Relaxed surfaces of Ag3SnGe4P6 (I-42m)

Miller indices refer to the conventional cell with roughly a = 10.4 Å, c = 10.6 Å. A slab's termination, or an adsorbate's site, needn't be the most stable one. Unless it was free, the lattice is the bulk crystal's, which may come from another functional.

A (001) slab (12 Ag, 16 Ge, 24 P and 4 Sn atoms), relaxed in r2SCAN with the first 20 atoms held:
56
Lattice="10.5926 0 0 0 10.5926 0 0 0 25.8861" pbc="T T F"
P 3.856 1.525 11.592
P 1.525 3.856 11.592
P 9.067 6.737 11.592
P 6.737 9.067 11.592
P 9.257 1.335 11.847
P 1.335 9.257 11.847
Ag 5.296 5.296 12.358
Ge 7.578 3.014 12.588
Ge 3.014 7.578 12.588
Sn 5.296 0 12.943
Sn 0 5.296 12.943
Ge 2.282 2.282 13.298
Ge 8.311 8.311 13.298
Ag 0 0 13.528
P 3.961 3.961 14.039
P 6.632 6.632 14.039
P 6.822 1.44 14.295
P 9.152 3.771 14.295
P 1.44 6.822 14.295
P 3.771 9.152 14.295
Sn 5.296 0 7.439
Sn 0 5.296 7.439
Ge 8.67 1.922 7.761
Ge 1.922 8.67 7.761
Ag 0 0 7.966
P 1.559 1.559 8.879
P 9.033 9.033 8.879
P 6.704 1.43 9.062
P 9.162 3.888 9.062
P 1.43 6.704 9.062
P 3.888 9.162 9.062
Ge 2.575 0.042 10.356
Ge 0.042 2.575 10.356
Ge 10.551 8.018 10.356
Ge 8.018 10.551 10.356
Ag 5.406 3.229 10.479
Ag 7.363 5.187 10.479
Ag 3.229 5.406 10.479
Ag 5.187 7.363 10.479
Ag 2.026 0.033 15.426
Ag 0.033 2.026 15.426
Ag 10.559 8.566 15.426
Ag 8.566 10.559 15.426
Ge 5.316 2.78 15.538
Ge 2.78 5.316 15.538
Ge 7.813 5.277 15.538
Ge 5.277 7.813 15.538
P 3.442 1.846 16.762
P 1.846 3.442 16.762
P 8.746 7.15 16.762
P 7.15 8.746 16.762
P 6.863 3.73 17.017
P 3.73 6.863 17.017
Ag 5.296 5.296 17.922
Ge 3.457 3.457 18.477
Ge 7.136 7.136 18.477

A (001) slab (12 Ag, 16 Ge, 24 P and 4 Sn atoms), relaxed in r2SCAN with the first 20 atoms held:
56
Lattice="10.5926 0 0 0 10.5926 0 0 0 25.4253" pbc="T T F"
P 3.771 1.44 11.361
P 1.44 3.771 11.361
P 9.152 6.822 11.361
P 6.822 9.152 11.361
P 6.632 3.961 11.616
P 3.961 6.632 11.616
Ag 0 0 12.128
Ge 8.311 2.282 12.358
Ge 2.282 8.311 12.358
Sn 5.296 0 12.713
Sn 0 5.296 12.713
Ge 3.014 3.014 13.067
Ge 7.578 7.578 13.067
Ag 5.296 5.296 13.298
P 1.335 1.335 13.809
P 9.257 9.257 13.809
P 6.737 1.525 14.064
P 9.067 3.856 14.064
P 1.525 6.737 14.064
P 3.856 9.067 14.064
Sn 5.296 0 7.125
Sn 0 5.296 7.125
Ge 7.338 3.254 7.237
Ge 3.254 7.338 7.237
P 4.52 4.52 8.618
P 6.073 6.073 8.618
P 6.669 1.478 8.712
P 9.114 3.924 8.712
P 1.478 6.669 8.712
P 3.924 9.114 8.712
Ag 0 0 9.02
Ge 5.298 2.774 10.103
Ge 2.774 5.298 10.103
Ge 7.818 5.295 10.103
Ge 5.295 7.818 10.103
Ag 8.236 0.342 10.363
Ag 10.251 2.357 10.363
Ag 0.342 8.236 10.363
Ag 2.357 10.251 10.363
Ag 5.029 2.993 15.055
Ag 2.993 5.029 15.055
Ag 7.599 5.564 15.055
Ag 5.564 7.599 15.055
Ge 2.507 0.063 15.345
Ge 0.063 2.507 15.345
Ge 10.53 8.085 15.345
Ge 8.085 10.53 15.345
Ag 5.296 5.296 16.512
P 3.415 1.824 16.723
P 1.824 3.415 16.723
P 8.769 7.178 16.723
P 7.178 8.769 16.723
P 9.816 0.777 16.789
P 0.777 9.816 16.789
Ge 1.699 1.699 18.397
Ge 8.894 8.894 18.397

A (112) slab (18 Ag, 24 Ge, 36 P and 6 Sn atoms), relaxed in r2SCAN with the first 31 atoms held:
84
Lattice="9.0943 0 0 0 14.9802 0 0 0 26.7234" pbc="T T F"
P 5.328 1.889 11.027
P 5.328 13.092 11.027
Ag 5.038 7.49 11.448
Ge 4.907 4.263 11.638
Ge 4.907 10.717 11.638
P 2.529 7.49 11.762
P 2.582 3.685 12.108
P 2.582 11.295 12.108
Ag 4.374 0 12.412
P 8.508 5.842 12.907
P 8.508 9.138 12.907
P 8.607 1.648 12.975
Ge 1.742 5.667 13.02
Ge 1.742 9.313 13.02
P 8.607 13.332 12.975
Ag 2.057 1.441 13.237
Ag 2.057 13.539 13.237
P 5.64 7.49 13.904
P 5.297 3.685 13.978
P 5.297 11.295 13.978
Ge 7.163 0 14.053
Sn 7.791 3.745 14.054
Sn 7.791 11.235 14.054
Ge 8.016 7.49 14.64
Ag 4.43 1.441 14.871
Ag 4.43 13.539 14.871
Ge 4.745 5.667 15.088
Ge 4.745 9.313 15.088
P 2.403 5.602 15.275
P 2.403 9.379 15.275
Ag 2.113 0 15.696
P 5.19 0 7.359
P 5.345 3.703 7.589
P 5.345 11.278 7.589
Ag 7.55 0 7.719
Ge 7.414 2.686 7.661
Ge 7.414 12.295 7.661
P 2.456 5.709 8.354
P 2.456 9.272 8.354
P 2.282 1.624 8.631
P 2.282 13.356 8.631
Ge 4.605 1.806 8.712
Ge 4.605 13.174 8.712
Ag 8.165 7.49 9.093
Ag 4.835 5.636 9.153
Ag 4.835 9.344 9.153
Ge 1.614 7.49 9.52
Sn 1.68 3.783 9.722
P 8.233 3.779 9.666
Sn 1.68 11.198 9.722
P 8.233 11.201 9.666
P 8.674 0 9.832
Ge 1.957 0 10.4
Ag 7.076 5.714 10.806
Ag 7.076 9.266 10.806
Ge 7.66 1.849 10.867
Ge 7.66 13.131 10.867
P 8.706 0 15.87
Ge 2.015 3.23 15.953
Ge 2.015 11.75 15.953
Ag 1.092 7.49 16.229
P 8.767 3.767 16.414
P 8.767 11.213 16.414
Ge 7.858 1.743 17.15
Ge 7.858 13.238 17.15
P 5.548 1.774 17.177
Ag 7.978 6.059 17.219
Ag 7.978 8.921 17.219
P 5.548 13.206 17.177
P 5.474 5.738 17.318
P 5.474 9.242 17.318
P 2.976 0 18.175
P 2.467 3.778 18.31
P 2.467 11.202 18.31
Ge 4.269 7.49 18.41
Ag 1.608 6.111 18.525
Ag 1.608 8.869 18.525
Ge 5.324 0 18.812
Ge 1.729 1.727 18.936
Sn 5.048 3.694 18.9
Sn 5.048 11.287 18.9
Ge 1.729 13.253 18.936
P 8.638 1.115 19.363
P 8.638 13.865 19.363

A (101) slab (12 Ag, 16 Ge, 24 P and 4 Sn atoms), relaxed in r2SCAN with the first 23 atoms held:
56
Lattice="9.0943 0 0 2.9254 8.6109 0 0 0 27.8843" pbc="T T F"
P 7.074 0.324 11.205
P 0.847 2.25 11.151
Ge 4.505 6.935 11.53
P 7.074 3.191 12.832
Ge 4.745 3.399 12.819
Sn 7.791 5.581 12.868
P 3.958 1.193 13.015
P 10.284 5.596 12.964
Ag 1.449 1.038 13.287
Ag 11.151 7.989 13.294
P 3.905 4.674 14.59
Ge 5.493 0.227 14.717
Ag 8.226 1.885 14.716
Ge 1.58 3.939 14.714
Ag 4.43 7.182 14.716
P 6.975 6.873 14.841
Ag 1.505 1.078 16.138
Ag 11.207 8.029 16.144
P 10.253 5.703 16.417
P 4.049 1.129 16.467
P 7.359 3.396 16.6
Sn 4.865 3.486 16.563
Ge 7.911 5.667 16.612
P 6.727 0.081 6.934
P 1.028 2.259 7.248
Ge 7.447 8.189 7.414
Ge 2.51 4.019 7.664
Ag 7.614 2.269 7.807
Ag 5.646 6.339 7.834
Ag 4.992 3.59 8.738
P 10.011 5.276 9.004
Sn 10.6 7.733 9.031
P 4.038 1.284 9.061
Ag 7.555 4.805 9.094
Ge 1.701 1.244 9.178
P 4.016 7.612 9.228
Ge 7.613 2.578 10.581
P 6.848 6.677 10.815
P 4.079 4.576 10.908
Ge 4.756 0.255 11.035
Ge 1.736 4.422 11.022
Ge 4.598 7.127 17.952
P 7.27 0.364 18.302
P 1.119 2.37 18.332
Ge 1.828 4.601 18.411
Ge 4.894 0.283 18.516
P 6.961 6.709 18.504
P 4.15 4.813 18.555
Ge 7.88 2.675 18.837
Ge 11.065 7.538 19.873
Ag 5.522 3.301 19.979
Ag 7.881 5.033 20.02
P 4.183 7.668 20.328
P 10.251 5.495 20.459
P 4.461 1.174 20.557
Sn 1.913 1.578 20.693

A (111) slab (24 Ag, 32 Ge, 48 P and 8 Sn atoms), relaxed in r2SCAN with the first 56 atoms held:
112
Lattice="14.7858 0 0 7.1972 12.9159 0 0 0 25.0218" pbc="T T F"
P 7.609 0.057 10.23
P 3.754 6.619 10.23
P 11.461 6.734 10.249
P 5.981 3.514 10.275
P 9.434 3.631 10.291
P 7.764 6.473 10.291
P 11.619 0.051 10.388
P 5.7 10.125 10.388
P 3.912 0.108 10.489
P 1.999 3.365 10.489
P 13.332 3.42 10.594
P 9.477 9.981 10.594
Ag 13.59 7.985 10.79
Ag 16.441 7.989 10.784
Ag 14.981 10.474 10.784
Ge 15.064 5.108 10.925
Ge 11.795 10.673 10.925
Ge 18.168 10.674 10.923
Ge 5.837 1.315 11.093
Sn 9.584 1.287 11.133
Ge 3.99 4.459 11.093
Sn 5.789 7.745 11.133
Ge 11.383 4.573 11.173
Ge 9.536 7.717 11.173
Ag 1.782 1.047 11.477
Ag 13.717 1.043 11.483
Ag 7.589 11.474 11.483
Ge 7.701 4.525 11.761
P 15.002 4.401 13.261
P 13.374 7.858 13.306
P 16.827 7.975 13.321
P 15.157 10.817 13.321
P 11.147 10.962 13.261
P 18.854 11.077 13.28
P 5.896 1.553 13.418
P 4.226 4.395 13.418
P 11.305 4.452 13.52
P 9.392 7.708 13.52
P 9.673 1.409 13.624
P 5.939 7.763 13.624
Ag 15.177 1.901 13.815
Ag 9.049 12.332 13.815
Ag 20.983 12.329 13.82
Ge 3.578 2.102 13.953
Ge 11.991 2.101 13.955
Ge 7.672 9.452 13.955
Ge 13.23 5.659 14.124
Ge 11.383 8.802 14.124
Sn 16.976 5.631 14.164
Ge 18.776 8.917 14.204
Sn 13.182 12.089 14.164
Ge 16.929 12.061 14.204
Ag 7.784 2.902 14.513
Ag 6.324 5.387 14.513
Ag 9.175 5.391 14.508
Ge 15.094 8.868 14.791
P 11.065 2.169 6.998
P 3.9 2.291 6.992
P 13.429 5.683 6.99
P 7.281 8.61 6.998
P 11.501 8.964 6.99
P 20.322 11.94 7.03
P 15.083 2.347 7.144
P 9.392 12.033 7.144
P 16.827 5.566 7.152
P 18.406 8.77 7.234
P 16.62 11.81 7.234
P 13.053 11.989 7.152
Ge 0.245 0.144 7.675
Ge 7.684 0.363 7.864
Ag 5.838 3.43 7.899
Ge 4.058 6.536 7.864
Ge 11.258 0.107 8.023
Ag 8.826 2.696 8
Ag 6.651 6.397 8
Ge 11.928 7.008 7.981
Ge 5.574 9.782 8.023
Ge 4.059 0.248 8.096
Ge 2.192 3.425 8.096
Sn 12.968 3.415 8.067
Sn 9.295 9.666 8.067
Ag 15.09 6.932 8.483
Ag 16.389 9.629 8.49
Ag 13.401 9.807 8.483
P 11.453 2.407 16.286
P 4.216 2.477 16.26
P 15.305 2.568 16.33
P 7.677 8.833 16.286
P 9.693 12.12 16.33
P 20.516 12.054 16.329
Ge 0.511 0.3 16.537
P 13.177 5.726 16.458
P 11.416 8.723 16.458
P 18.822 8.784 16.546
P 16.835 12.166 16.546
Ag 6.35 3.731 16.703
Ag 9.294 3.674 16.684
P 17.248 5.665 16.697
Ag 7.733 6.33 16.684
P 13.344 12.309 16.697
Ag 15.21 7.095 16.79
Ag 16.551 9.724 16.841
Ag 13.601 9.833 16.79
Ge 7.945 0.938 16.892
Ge 10.929 6.421 16.885
Ge 4.687 6.484 16.892
Ge 11.567 0.37 17.501
Ge 5.954 9.923 17.501
Ge 4.15 0.49 17.561
Ge 2.448 3.387 17.561
Sn 13.282 3.451 17.758
Sn 9.48 9.922 17.758

A (301) slab (24 Ag, 32 Ge, 48 P and 8 Sn atoms), relaxed in r2SCAN with the first 42 atoms held:
112
Lattice="10.5926 0 0 5.2963 16.3551 0 0 0 27.7624" pbc="T T F"
Ge 5.296 8.88 11.442
Ag 5.296 1.278 11.565
P 6.737 12.985 11.586
Ge 8.311 11.125 11.75
P 9.152 7.377 12.041
P 3.961 7.074 12.138
Ag 3.258 3.165 12.211
Ag 7.334 3.165 12.211
P 9.257 15.61 12.284
P 14.449 15.307 12.381
Ge 13.607 11.559 12.672
P 12.033 9.7 12.836
Ag 5.296 5.051 12.857
Sn 10.593 5.605 13.046
Ge 10.593 13.805 12.98
P 6.632 9.88 13.098
P 1.525 1.537 13.176
Ge 7.578 0.322 13.65
Ag 5.296 13.585 13.623
P 9.067 12.23 13.791
Ge 2.718 8.045 13.881
Ge 7.874 8.045 13.881
P 9.067 3.86 13.971
Ag 5.296 2.505 14.139
Ge 7.578 15.768 14.113
P 12.118 14.553 14.586
P 6.632 6.21 14.665
Sn 10.593 10.485 14.716
Ge 10.593 2.285 14.783
P 12.033 6.39 14.927
Ag 5.296 11.038 14.906
Ge 3.014 4.53 15.09
P 3.856 0.782 15.381
P 9.257 0.479 15.478
P 3.961 9.015 15.625
Ag 7.334 12.925 15.552
Ag 13.851 12.925 15.552
P 9.152 8.712 15.722
Ge 8.311 4.964 16.013
P 6.737 3.105 16.176
Ag 5.296 14.811 16.197
Ge 5.296 7.21 16.32
P 4.765 1.432 7.362
Ge 12.177 13.09 7.494
Sn 5.138 6.876 7.595
Ge 7.024 4.829 7.885
P 7.606 12.228 7.854
Ge 10.785 15.442 8.01
P 2.125 3.783 8.079
P 6.456 2.61 8.227
Ag 15.502 15.733 8.178
Ge 8.295 1.146 8.564
Ag 10.212 7.968 8.727
P 14.164 13.746 8.655
P 9.106 5.698 8.785
P 9.164 13.522 8.806
P 3.634 5.183 9.038
Ag 8.13 10.027 9.059
Ag 10.722 11.601 9.294
Ge 3.277 1.97 9.351
P 6.929 16.345 9.41
Ge 10.727 4.084 9.504
Ag 12.479 9.355 9.536
Sn 5.545 12.227 9.473
P 6.575 8.038 9.624
P 11.909 16.324 9.905
Ag 5.453 3.893 10.31
Ge 2.385 6.806 10.272
P 9.172 2.498 10.383
P 3.895 10.51 10.545
Ge 13.168 14.543 10.617
Ge 8.042 14.608 10.562
Ge 7.544 6.078 10.686
Ag 10.181 9.423 11.046
Sn 10.665 0.7 11.31
P 12.075 4.821 11.268
P 11.92 12.747 11.376
P 1.331 3.347 16.368
Sn 10.584 15.357 16.441
P 12.053 11.367 16.529
Ag 10.242 6.718 16.808
Ge 2.575 1.562 17.147
Ge 8.012 1.464 17.179
P 3.944 5.558 17.228
Ge 7.597 10.018 17.19
P 8.949 13.664 17.344
Ge 12.965 9.317 17.446
Ag 5.41 12.111 17.517
P 6.528 16.22 17.882
P 6.67 7.928 18.085
Ge 10.429 12.028 18.196
Sn 5.58 3.834 18.316
Ag 12.608 6.681 18.324
P 12.097 16.147 18.334
Ag 10.756 4.501 18.433
Ge 13.544 14.138 18.403
Ag 8.145 5.958 18.655
P 9.172 2.593 18.877
Ag 10.721 8.568 18.885
P 3.933 10.487 18.857
P 9.079 10.372 19.049
P 3.596 2.342 19.109
Ge 8.064 14.929 19.248
Ag 4.735 0.222 19.634
Sn 4.543 8.062 19.602
P 6.15 13.512 19.632
Ge 10.738 0.857 19.753
P 11.912 12.943 19.784
P 7.635 3.813 19.938
P 15.211 14.846 20.127
Ge 1.638 3.146 20.229
Ge 12.567 10.712 20.213

A (103) slab (24 Ag, 32 Ge, 48 P and 8 Sn atoms), relaxed in r2SCAN with the first 42 atoms held:
112
Lattice="10.5926 0 0 5.2963 16.7051 0 0 0 27.5285" pbc="T T F"
P 6.822 11.511 11.406
P 1.335 3.321 11.492
Ag 10.593 15.199 11.5
Ge 3.014 5.146 11.678
P 3.961 9.035 11.942
P 3.856 0.521 12.132
P 9.152 9.294 12.126
Ag 8.555 13.26 12.129
Ag 12.631 13.26 12.129
P 9.257 0.78 12.316
Ge 8.311 4.669 12.579
P 6.632 6.495 12.766
Ag 10.593 11.322 12.758
Sn 5.296 2.389 12.947
P 6.822 15.009 12.852
Ge 5.296 10.675 12.968
P 12.033 6.393 13.068
Ag 10.593 2.57 13.503
Ge 12.875 16.117 13.54
P 14.364 12.269 13.741
P 3.771 4.176 13.787
Ge 2.718 8.223 13.764
Ge 7.874 8.223 13.764
Ge 2.282 0.328 13.989
Ag 10.593 13.876 14.025
P 12.033 10.052 14.461
Ge 5.296 5.77 14.56
Sn 5.296 14.056 14.582
P 6.822 1.436 14.677
Ag 10.593 5.123 14.77
P 6.632 9.951 14.762
Ge 8.311 11.776 14.949
P 9.257 15.665 15.212
Ag 2.038 3.185 15.4
Ag 8.555 3.185 15.4
P 9.152 7.151 15.403
P 14.449 15.925 15.396
P 3.961 7.41 15.587
Ge 13.607 11.299 15.85
Ag 10.593 1.247 16.029
P 11.928 13.125 16.037
P 6.822 4.934 16.122
Ge 12.66 11.822 7.036
P 10.157 15.032 7.233
Ge 7.107 3.483 7.745
Sn 5.504 0.951 7.801
P 1.968 4.237 7.989
P 7.688 12.708 8.025
Ag 10.116 0.355 8.067
Ge 10.957 10.421 8.342
P 11.715 13.819 8.27
P 3.783 10.799 8.609
Ge 13.499 15.371 8.559
P 9.091 2.491 8.68
P 3.601 2.887 8.762
Ag 4.985 8.554 8.766
Ag 3.002 6.373 8.952
P 8.904 11.154 9.096
Ge 8.752 14.645 9.258
Ag 5.324 4.585 9.429
Ag 7.138 6.798 9.394
P 12.04 8.548 9.4
P 6.772 16.51 9.438
Sn 5.496 12.474 9.469
Ge 10.767 4.003 9.554
P 11.919 16.624 9.88
Ge 7.583 9.512 10.281
Ag 10.706 12.583 10.287
P 9.207 5.644 10.37
Ge 2.589 1.618 10.474
P 14.477 14.218 10.455
Ge 8.003 1.608 10.552
Ge 13.012 10.481 10.59
Ag 4.903 6.934 10.975
P 6.767 3.446 11.227
Sn 10.658 7.49 11.245
Ge 5.357 15.859 11.241
Ge 5.287 0.614 16.271
Sn 10.65 8.996 16.253
P 6.767 12.995 16.287
Ag 4.952 9.484 16.586
Ge 2.355 6.06 17.018
Ge 8.012 14.812 16.974
Ge 13.157 14.84 17.019
P 3.708 2.172 17.057
P 9.226 10.838 17.142
Ag 10.714 3.947 17.308
Ge 7.632 6.93 17.251
P 6.562 16.423 17.683
Sn 5.202 4.039 17.954
Ge 10.79 12.456 17.978
Ge 8.292 1.844 18.135
P 12.084 8.06 18.108
Ag 5.341 11.81 18.072
P 11.967 16.603 18.063
Ag 7.239 9.681 18.195
P 9.31 5.669 18.526
Ag 13.549 10.106 18.506
Ag 5.354 7.663 18.638
P 14.192 13.522 18.674
P 9.104 13.927 18.849
P 3.76 5.799 18.92
Ge 2.792 1.022 19.02
P 0.873 2.476 19.276
Ge 10.017 7.817 19.27
P 12.584 12.245 19.549
Ag 10.035 16.108 19.506
P 6.862 3.106 19.616
Sn 5.448 15.248 19.721
Ge 7.183 12.775 19.754
P 9.931 1.206 19.874
Ge 7.453 5.35 20.002
